Relaxed surfaces of TlSc8Se3S9 (P-3m1)

Miller indices refer to the conventional cell with roughly a = 7.5 Å, c = 10.4 Å. A slab's termination, or an adsorbate's site, needn't be the most stable one. Unless it was free, the lattice is the bulk crystal's, which may come from another functional.

A (0001) slab (18 S, 16 Sc, 6 Se and 2 Tl atoms), relaxed in r2SCAN:
42
Lattice="7.4956 0 0 0 12.9827 0 0 0 25.6211" pbc="T T F"
Tl 0 12.964 7.815
Se 0 8.689 9.631
Se 3.748 2.13 9.661
S 0 2.137 9.893
S 1.857 5.393 9.865
S 5.638 5.393 9.865
S 3.748 8.692 9.868
S 1.867 11.911 9.897
S 5.629 11.911 9.897
Sc 3.748 4.325 11.064
Sc 0 4.35 11.129
Sc 1.869 7.577 11.054
Sc 5.626 7.577 11.054
Sc 1.903 1.095 11.173
Sc 5.593 1.095 11.173
Sc 0 10.779 11.173
Sc 3.748 10.793 11.176
S 1.874 3.246 12.811
S 5.622 3.246 12.811
S 0 6.505 12.785
Se 3.748 6.495 12.775
S 1.874 9.737 12.811
S 5.622 9.737 12.811
Se 0 12.979 12.846
S 3.748 12.969 12.836
Sc 1.845 5.396 14.448
Sc 5.651 5.396 14.448
Sc 0 8.681 14.445
Sc 3.748 8.695 14.448
Sc 3.748 2.141 14.492
Sc 0 2.166 14.557
Sc 1.878 11.897 14.567
Sc 5.617 11.897 14.567
S 3.748 4.354 15.728
S 1.881 7.563 15.724
S 5.615 7.563 15.724
S 1.891 1.099 15.756
S 5.605 1.099 15.756
S 0 10.782 15.754
Se 0 4.362 15.96
Se 3.748 10.785 15.99
Tl 3.748 6.51 17.806

A (01-12) slab (27 S, 24 Sc, 9 Se and 3 Tl atoms), relaxed in r2SCAN with the first 24 atoms held:
63
Lattice="7.4956 0 0 0 16.8373 0 0 0 27.1798" pbc="T T F"
Se 0 1.321 11.463
S 1.877 11.041 11.583
S 5.618 11.041 11.583
Sc 0 9.401 11.839
Sc 3.748 9.403 11.87
S 1.874 7.508 12.467
S 5.622 7.508 12.467
Sc 0 5.612 13.063
Sc 3.748 5.614 13.094
S 1.871 3.975 13.35
S 5.625 3.975 13.35
Se 3.748 13.695 13.47
S 0 13.548 13.654
Sc 1.892 11.929 13.926
Sc 5.603 11.929 13.926
Tl 3.748 1.592 14.533
Se 0 10.011 14.533
S 3.748 10.011 14.533
Sc 1.892 8.092 15.14
Sc 5.603 8.092 15.14
S 0 6.473 15.413
Se 3.748 6.326 15.596
S 1.871 16.046 15.717
S 5.625 16.046 15.717
S 1.864 5.886 7.432
S 5.632 5.886 7.432
Sc 3.748 4.357 7.951
Sc 0 4.361 8.059
S 1.878 2.528 8.352
S 5.618 2.528 8.352
S 1.84 15.891 8.815
S 5.656 15.891 8.815
Sc 0 0.617 8.945
Sc 3.748 0.526 9.017
Se 0 8.696 9.316
S 3.748 8.556 9.514
Sc 1.873 6.963 9.732
Sc 5.623 6.963 9.732
Tl 0 13.852 10.241
Se 3.748 5.021 10.448
S 0 5.03 10.465
Sc 1.864 3.048 11.017
Sc 5.632 3.048 11.017
S 3.748 1.434 11.321
Sc 0 14.444 16.001
Sc 3.748 14.435 15.988
S 1.891 12.48 16.547
S 5.605 12.48 16.547
Sc 0 10.586 17.225
Sc 3.748 10.577 17.214
S 1.86 8.922 17.523
S 5.636 8.922 17.523
S 3.748 1.662 17.778
Sc 1.891 0.153 18.03
Sc 5.605 0.153 18.03
Tl 0 6.576 18.373
Se 0 1.718 18.591
S 0 14.899 18.613
Se 3.748 15.055 18.878
Sc 1.859 13.104 18.976
Sc 5.636 13.104 18.976
S 3.748 11.56 19.515
Se 0 11.455 19.74

A (0001) slab (9 S, 8 Sc, 3 Se and 1 Tl atoms), relaxed in r2SCAN with the first 12 atoms held:
21
Lattice="7.4956 0 0 -3.7478 6.4913 0 0 0 23.4262" pbc="T T F"
Se 0 0 10.616
S 3.748 0 10.616
S -1.874 3.246 10.616
S 1.874 3.246 10.616
Sc 0 2.185 12.305
Sc 3.748 2.164 12.282
Sc -1.855 5.399 12.305
Sc 1.855 5.399 12.305
S 1.877 1.084 13.546
S 5.618 1.084 13.546
S 3.748 4.324 13.546
Se 0 4.328 13.781
Se 3.748 2.164 7.445
S 0 2.177 7.693
S -1.863 5.403 7.693
S 1.863 5.403 7.693
Sc 1.88 1.086 8.873
Sc 5.615 1.086 8.873
Sc 0 4.328 8.923
Sc 3.748 4.32 8.873
Tl 0 0 15.58

A (01-11) slab (18 S, 16 Sc, 6 Se and 2 Tl atoms), relaxed in r2SCAN with the first 21 atoms held:
42
Lattice="7.4956 0 0 -3.7478 12.5332 0 0 0 23.8969" pbc="T T F"
S -1.871 10.587 10.231
S 1.871 10.587 10.231
Sc 0 12.228 10.501
Sc 3.748 12.22 10.531
S 1.874 1.681 10.563
S 5.622 1.681 10.563
Sc 0 3.667 10.625
Sc 3.748 3.676 10.595
Tl 3.748 7.948 10.563
S 1.871 5.308 10.894
S 5.625 5.308 10.894
S 0 12.265 13.003
Se 3.748 12.067 13.128
Sc 1.855 1.351 13.28
Sc 5.64 1.351 13.28
S 0 3.362 13.339
Se 3.748 3.362 13.339
Sc 1.855 5.373 13.399
Sc 5.64 5.373 13.399
Se 0 7.191 13.551
S 3.748 6.992 13.675
Se 0 9.18 6.703
S 3.748 8.935 7.519
Se 0 0.032 7.561
Sc -1.895 10.451 7.735
Sc 1.895 10.451 7.735
S 3.748 0.101 7.863
Se 3.748 3.729 7.939
Sc 1.891 1.911 8.065
Sc 5.604 1.911 8.065
S 0 3.539 8.121
Sc 0 3.138 15.814
S 1.871 1.478 15.854
S 5.624 1.478 15.854
Sc 3.748 3.115 15.894
Tl 0 10.688 16.012
S 1.875 4.967 16.12
S 5.621 4.967 16.12
Sc 3.748 7.063 16.139
Sc 0 6.958 16.158
S -1.838 8.392 16.828
S 1.838 8.392 16.828

A (01-13) slab (36 S, 32 Sc, 12 Se and 4 Tl atoms), relaxed in r2SCAN with the first 40 atoms held:
84
Lattice="7.4956 0 0 -3.7478 22.2302 0 0 0 29.1116" pbc="T T F"
Se 3.748 14.795 11.941
S 3.748 2.374 12.062
S 1.874 8.53 12.105
S 5.622 8.53 12.105
S 0 14.685 12.149
Tl 3.748 19.645 12.105
Se 0 2.264 12.27
Sc -1.892 13.145 12.718
Sc 1.892 13.145 12.718
Sc 0 6.778 13.044
Sc 3.748 6.786 13.074
S 1.871 5.223 13.63
S 5.625 5.223 13.63
Se 0 11.373 13.671
S 3.748 11.373 13.671
S -1.871 17.524 13.711
S 1.871 17.524 13.711
Sc 0 15.968 14.298
Sc 3.748 15.96 14.267
Sc 1.892 9.601 14.624
Sc 5.603 9.601 14.624
Se 0 20.482 15.072
Tl 3.748 3.101 15.236
S 0 8.061 15.193
S -1.874 14.216 15.236
S 1.874 14.216 15.236
S 3.748 20.372 15.279
Se 3.748 7.951 15.4
Sc -1.855 18.832 15.848
Sc 1.855 18.832 15.848
Sc 0 12.473 16.205
Sc 3.748 12.465 16.174
S 1.871 0.98 16.842
S 5.625 0.98 16.842
S 1.877 10.909 16.761
S 5.618 10.909 16.761
S 0 17.06 16.801
Se 3.748 17.06 16.801
Sc 0 21.647 17.398
Sc 3.748 21.654 17.428
S 1.866 5.986 7.46
S 5.629 5.986 7.46
Sc 3.748 4.573 8.261
Sc 0 4.598 8.36
Se 0 9.117 8.785
S 1.87 2.853 8.987
S 5.626 2.853 8.987
S 3.748 9.016 9.001
Tl 0 13.754 9.256
Sc 1.874 7.478 9.516
Sc 5.622 7.478 9.516
Sc 0 1.026 9.968
Sc 3.748 0.977 10.012
S -1.897 21.725 10.134
S 1.897 21.725 10.134
S 0 5.723 10.591
Se 3.748 5.714 10.58
S -1.867 11.839 10.568
S 1.867 11.839 10.568
Sc 0 10.228 11.157
Sc 3.748 10.239 11.178
Sc 1.855 3.877 11.502
Sc 5.641 3.877 11.502
Sc -1.87 15.264 17.786
Sc 1.87 15.264 17.786
Tl 0 8.788 18.085
S 3.748 13.726 18.307
S -1.865 19.863 18.319
S 1.865 19.863 18.319
S 3.748 3.776 18.399
Se 0 13.62 18.528
Sc 1.892 2.341 18.932
Sc 5.604 2.341 18.932
Se 0 3.978 19.193
Sc 0 18.093 19.342
Sc 3.748 18.067 19.391
S 0 0.391 19.897
S -1.863 16.571 19.915
S 1.863 16.571 19.915
Se 3.748 0.594 20.126
Sc -1.89 20.934 20.594
Sc 1.89 20.934 20.594
S 0 19.524 21.4
Se 3.748 19.46 21.652

A (02-21) slab (36 S, 32 Sc, 12 Se and 4 Tl atoms), relaxed in r2SCAN with the first 33 atoms held:
84
Lattice="7.4956 0 0 -3.7478 22.4033 0 0 0 26.998" pbc="T T F"
Sc 1.855 10.208 11.553
Sc 5.64 10.208 11.553
Sc 0 21.435 11.557
Sc 3.748 21.419 11.584
S 1.874 0.94 12.11
S 5.622 0.94 12.11
S 0 12.142 12.11
Se 3.748 12.142 12.11
Sc 3.748 2.865 12.635
Sc 0 2.849 12.662
Sc -1.855 14.076 12.666
Sc 1.855 14.076 12.666
S 1.871 4.372 13.33
S 5.625 4.372 13.33
S 3.748 15.575 13.335
Se 0 15.799 13.263
Tl 3.748 7.011 13.663
S 1.871 9.651 13.996
S 5.625 9.651 13.996
S 0 20.851 13.991
Se 3.748 20.627 14.062
Sc 0 11.174 14.664
Sc 3.748 11.158 14.691
Sc -1.892 22.351 14.66
Sc 1.892 22.351 14.66
S 0 1.881 15.216
Se 3.748 1.881 15.216
S -1.874 13.083 15.216
S 1.874 13.083 15.216
Sc 0 15.007 15.742
Sc 1.855 3.815 15.772
Sc 5.64 3.815 15.772
Sc 3.748 14.991 15.769
Se 0 19.412 7.154
S 1.838 8.224 7.422
S 5.658 8.224 7.422
Tl 0 5.974 7.77
S 3.748 19.055 7.796
Sc 0 9.469 8.436
Sc 3.748 9.304 8.482
Sc -1.879 20.443 8.452
Sc 1.879 20.443 8.452
Se 0 0.107 8.787
S -1.883 11.303 9.016
S 1.883 11.303 9.016
S 3.748 0.083 9.087
Sc 3.748 13.032 9.697
Sc 1.894 1.78 9.759
Sc 5.601 1.78 9.759
Sc 0 12.994 9.769
Se 3.748 3.589 10.05
S -1.871 14.606 10.143
S 1.871 14.606 10.143
S 0 3.372 10.182
Tl 3.748 17.432 10.359
Se 0 8.503 10.854
S 3.748 8.692 10.873
S -1.866 19.917 10.899
S 1.866 19.917 10.899
S 3.748 5.297 16.42
Se 0 5.491 16.416
S -1.88 16.503 16.422
S 1.88 16.503 16.422
Tl 0 19.004 16.999
S 0 10.654 17.112
Se 3.748 10.431 17.242
S -1.873 21.828 17.165
S 1.873 21.828 17.165
Sc 3.748 1.022 17.648
Sc 0 1.051 17.573
Sc -1.886 12.215 17.573
Sc 1.886 12.215 17.573
S 3.748 13.932 18.23
S 1.866 2.713 18.265
S 5.629 2.713 18.265
Se 0 13.91 18.522
Sc 3.748 4.758 18.917
Sc -1.873 15.975 18.874
Sc 1.873 15.975 18.874
Sc 0 4.74 18.963
S 0 17.359 19.528
S 1.885 5.748 19.995
S 5.611 5.748 19.995
Se 3.748 17.055 20.127

A (12-31) slab (45 S, 40 Sc, 15 Se and 5 Tl atoms), relaxed in r2SCAN with the first 32 atoms held:
105
Lattice="13.0815 0 0 -2.3443 16.6732 0 0 0 27.1481" pbc="T T F"
S -0.255 2.693 12.233
S 5.112 11.024 12.238
Sc 12.76 0.19 12.343
Sc 5.661 3.094 12.407
S 5.369 5.809 12.38
Sc 5.076 8.525 12.354
Sc 11.059 11.428 12.418
Tl 4.196 14.146 12.38
S 10.737 14.146 12.38
S 5.625 0.594 12.523
S 10.992 8.926 12.527
S 7.263 13.859 13.436
Se 1.7 5.644 13.485
Se 2.147 0.302 13.576
Sc 1.847 3.048 13.551
Sc 7.827 5.919 13.578
S 7.516 8.639 13.576
Sc 7.205 11.358 13.574
Sc 0.103 14.229 13.602
S 7.769 3.418 13.717
Se 0.25 11.633 13.667
S 11.751 0.01 14.629
S 4.04 8.351 14.625
Sc 3.973 5.849 14.734
Sc 9.371 14.183 14.745
Sc 4.616 0.413 14.81
S 4.295 3.131 14.772
Tl 10.836 3.131 14.772
Sc 9.956 8.752 14.799
S 9.663 11.468 14.772
S 9.92 6.253 14.915
S 2.205 14.584 14.919
S 2.956 3.127 7.035
S 2.056 7.774 7.272
S -1.024 15.204 7.494
Sc 2.185 5.437 7.676
Sc 2.149 0.811 7.818
S -0.193 1.9 7.883
Se 4.354 10.76 8.079
Se 4.525 5.706 8.736
Sc 9.992 16.302 8.683
Se 4.599 0.394 8.754
Sc 3.939 8.395 8.751
S 9.898 8.994 8.775
S 9.582 13.783 8.906
Sc 4.536 2.965 8.984
Sc 10.102 11.362 9.053
S 0.875 5.271 9.728
Tl -0.086 8.416 9.686
Sc 5.958 11.223 9.935
S 6.036 13.641 9.891
Sc -0.995 14.203 9.864
Sc 0.812 2.774 10.012
S 6.718 3.327 10.143
S 6.431 8.425 10.094
S -0.869 11.651 10.126
S 1.197 0.161 10.25
Sc 6.684 5.812 10.261
Se 10.695 0.01 10.722
S 2.947 8.208 11.038
Sc 8.954 8.577 10.996
Sc 8.102 14.086 11.008
Sc 3.591 0.198 11.141
S 3.231 3.013 11.208
Sc 2.937 5.721 11.184
Se 9.058 5.984 11.232
Se 8.556 11.297 11.164
S 1.116 14.397 11.304
S 0.753 2.844 15.847
Se 6.412 5.943 15.931
Se 6.055 11.323 15.935
Sc 6.732 3.215 15.991
Sc 6.094 8.736 15.975
S -1.249 14.318 15.968
Sc 0.726 0.362 16.128
Sc -0.849 11.581 16.146
Se 6.855 0.619 16.226
S -1.197 9.1 16.454
Sc 2.971 3.161 16.874
S 8.462 8.753 16.914
S 2.84 5.644 17.04
Tl 2.079 9.057 16.954
S 8.236 13.956 17.001
S 3.22 0.537 17.068
Sc 8.863 6.135 17.125
Sc 1.349 14.401 17.194
Sc 8.321 11.409 17.321
S 1.218 12 17.323
S 8.737 3.654 17.517
Sc 10.366 14.319 18.035
S 5.158 3.332 18.194
Sc 5.02 5.975 18.198
S 5.121 8.445 18.27
Sc 5.443 0.697 18.434
Se 12.986 0.062 18.536
Sc 10.35 9.28 18.499
Se 10.898 11.878 18.511
S 2.957 14.999 18.905
Tl 5.916 15.441 19.055
Sc 7.402 8.047 19.318
Se 9.88 6.911 19.431
Sc 7.258 3.605 19.491
S 8.237 10.339 19.65
S 7.074 1.32 20.197
S 6.421 5.83 20.277

A (12-31) slab (45 S, 40 Sc, 15 Se and 5 Tl atoms), relaxed in r2SCAN with the first 42 atoms held:
105
Lattice="13.0815 0 0 -2.3443 16.6732 0 0 0 25.9501" pbc="T T F"
S 1.893 8.049 11.031
S 7.26 16.381 11.035
Sc 1.826 5.547 11.141
Sc 2.469 0.112 11.216
S 2.147 2.829 11.178
Tl 8.688 2.829 11.178
Sc 7.808 8.45 11.205
S 7.516 11.166 11.178
Sc 7.224 13.881 11.151
S 7.772 5.951 11.321
S 0.058 14.283 11.325
S 11.755 2.542 12.233
Sc 3.995 8.404 12.348
Se 3.848 11.001 12.283
Sc 11.697 0.041 12.372
Sc 4.595 2.913 12.4
Se 4.295 5.658 12.374
Sc 9.974 11.276 12.376
S 9.663 13.995 12.374
Se 4.742 0.316 12.465
S 9.916 8.775 12.514
S 0.817 5.366 13.427
S 6.188 13.708 13.423
Sc 0.781 2.866 13.543
Sc 6.121 11.205 13.532
S 1.074 0.151 13.57
Sc 6.764 5.77 13.607
Tl -0.098 8.488 13.57
S 6.442 8.488 13.57
Sc -0.978 14.109 13.597
S 6.697 3.268 13.717
S -1.014 11.609 13.712
S 2.969 8.2 14.625
Sc 8.289 14.063 14.74
Se 8.143 16.659 14.675
Sc 3.532 0.261 14.768
S 3.221 2.98 14.766
Sc 2.91 5.699 14.764
Sc 8.89 8.571 14.791
Se 8.59 11.317 14.766
Se 9.037 5.974 14.857
S 1.129 14.433 14.906
Se 6.579 15.931 6.815
S 1.365 7.49 6.919
Se 6.445 6.027 7.385
Se 6.634 11.02 7.359
S 1.268 2.688 7.584
S -0.996 14.412 7.594
Sc 1.122 5.286 7.708
Sc 6.493 13.638 7.734
Sc 1.538 0.122 7.837
Sc 6.812 8.422 7.883
S 3.034 10.6 8.452
S 10.612 2.316 8.597
Sc 2.803 8.206 8.722
Sc 8.129 16.595 8.738
S 3.642 0.339 8.934
S 3.251 5.445 8.949
Tl 1.81 13.59 8.855
S 8.65 13.789 8.919
S 8.935 8.662 8.964
Sc 8.79 11.151 9.025
Sc 3.419 2.844 9.056
Se -0.41 5.371 9.739
S 5.128 13.555 9.744
Sc 12.627 2.745 9.825
Sc 5.743 5.638 9.825
Sc 4.95 11.026 9.829
Sc -1.956 13.964 9.821
Se 13.053 0.026 9.928
S 5.366 8.376 9.973
Se 11.175 11.362 10.008
S 5.656 3.143 10.08
S 10.689 14.184 15.76
S -0.241 2.642 15.877
S 5.362 5.802 15.904
S 5.074 11.011 15.878
S 5.731 0.645 16.032
Sc 11.029 11.525 16.049
Tl 4.223 14.237 16.035
Sc 12.668 0.107 16.146
Sc 5.765 3.176 16.071
Sc 4.978 8.491 16.144
S 11.023 9.01 16.172
Sc 1.994 3.004 16.916
S 7.474 8.657 16.956
Sc 7.267 11.329 17.02
Se 1.653 5.585 17.136
S 7.333 13.786 17.071
Se 2.139 0.349 17.226
Sc 7.819 6.025 17.163
Sc 0.365 14.45 17.261
S 7.629 3.644 17.585
Sc 4.012 5.673 18.049
Sc 4.551 0.587 18.118
Tl 10.528 3.723 18.062
Sc 9.695 13.804 18.06
Sc 9.618 8.841 18.159
Se -0.886 12.455 18.244
S 4.187 3.124 18.337
S 9.714 16.171 18.42
S 4.464 7.956 18.467
S 9.161 11.244 18.619
S 2.319 14.914 18.612
S 9.522 6.539 18.848

A (12-32) slab (45 S, 40 Sc, 15 Se and 5 Tl atoms), relaxed in r2SCAN with the first 42 atoms held:
105
Lattice="13.0815 0 0 4.4918 17.8746 0 0 0 27.1072" pbc="T T F"
Sc 11.697 7.177 11.592
Sc 7.421 16.139 11.597
S 9.604 8.546 11.748
Se 4.742 6.994 11.817
S 5.313 17.479 11.752
S 13.336 15.836 11.912
Sc 11.234 17.194 12.041
Sc 2.469 8.235 12.063
S 4.295 0.492 12.391
Tl 10.836 0.492 12.391
Se 13.082 9.43 12.391
Sc 1.847 1.666 12.74
Sc 10.612 10.624 12.718
S 12.827 3.024 12.869
S 7.769 1.38 13.029
S 3.478 10.314 13.033
Se 8.34 11.866 12.964
Sc 5.661 2.72 13.184
Sc 14.466 11.682 13.19
S 3.221 3.905 13.506
S 12.008 12.843 13.506
Sc 13.863 5.09 13.828
Sc 9.549 14.003 13.823
S 11.755 6.431 13.983
Se 15.676 13.82 14.048
S 7.456 15.372 13.979
S 6.697 4.787 14.143
Sc 4.595 6.145 14.272
Sc 13.403 15.061 14.294
S 2.147 7.318 14.622
Tl 8.688 7.318 14.622
Se 10.934 16.256 14.622
Sc 8.465 17.45 14.949
Sc 12.781 8.492 14.971
S 10.68 9.85 15.1
Se 1.7 0.817 15.195
S 5.621 8.206 15.26
S 14.412 17.14 15.264
Sc 7.827 0.634 15.42
Sc 3.513 9.546 15.415
S 5.369 1.794 15.737
S 14.155 10.731 15.737
S 4.375 2.529 7.308
S 9.018 7.428 7.827
Sc 2.456 3.876 7.859
S 13.185 4.927 7.899
Tl 6.369 4.851 8.201
Sc 10.965 6.192 8.354
S 11.599 14.347 8.441
S 3.522 5.878 8.607
Sc 9.979 15.961 9.014
Sc 14.368 6.943 9.062
S 12.118 8.246 9.11
S 7.742 17.206 9.069
S 7.648 10.767 9.213
S 11.965 1.582 9.313
Sc 9.546 9.277 9.381
Se 6.849 0.157 9.51
Sc 0.974 0.45 9.526
Sc 4.595 1.525 9.543
S 2.375 9.105 9.654
Sc 13.344 10.358 10.013
Se 2.168 2.679 10.179
S 10.965 11.465 10.242
Sc 12.687 3.672 10.364
Tl 4.891 11.617 10.365
S 6.675 14.139 10.361
Sc 8.547 12.605 10.48
Se 10.457 5.047 10.571
S 14.378 12.474 10.735
Sc 12.237 13.792 10.743
S 5.613 3.489 10.792
Sc 3.514 4.886 11.043
S 9.873 14.993 11.344
S 14.143 6.01 11.356
Sc 11.641 11.906 16.017
S 13.962 4.301 16.245
S 9.578 13.28 16.221
Sc 2.953 2.899 16.346
Sc 6.889 4.214 16.52
S 4.547 11.624 16.49
Se 8.81 2.625 16.652
Sc 15.542 13.045 16.653
Tl 6.217 14.453 16.653
S 13.054 14.053 16.81
Sc 1.893 6.412 16.936
Se 4.318 5.241 16.972
Sc 10.663 15.235 17.431
S 8.522 16.593 17.354
S 7.787 6.216 17.497
Se 12.714 7.58 17.471
Sc 14.197 16.232 17.475
Sc 5.769 7.486 17.633
S 16.252 15.061 17.849
S 3.088 8.548 17.876
S 11.978 17.445 17.88
Sc 5.203 0.726 18.01
Sc 13.872 9.816 18.044
S 11.703 10.99 18.381
S 3.463 2.185 18.613
Sc 4.29 10.548 18.675
Sc 12.776 12.984 19.137
Se 6.323 9.338 19.335
Se 15.149 11.835 19.354
Se 11.074 14.607 19.886
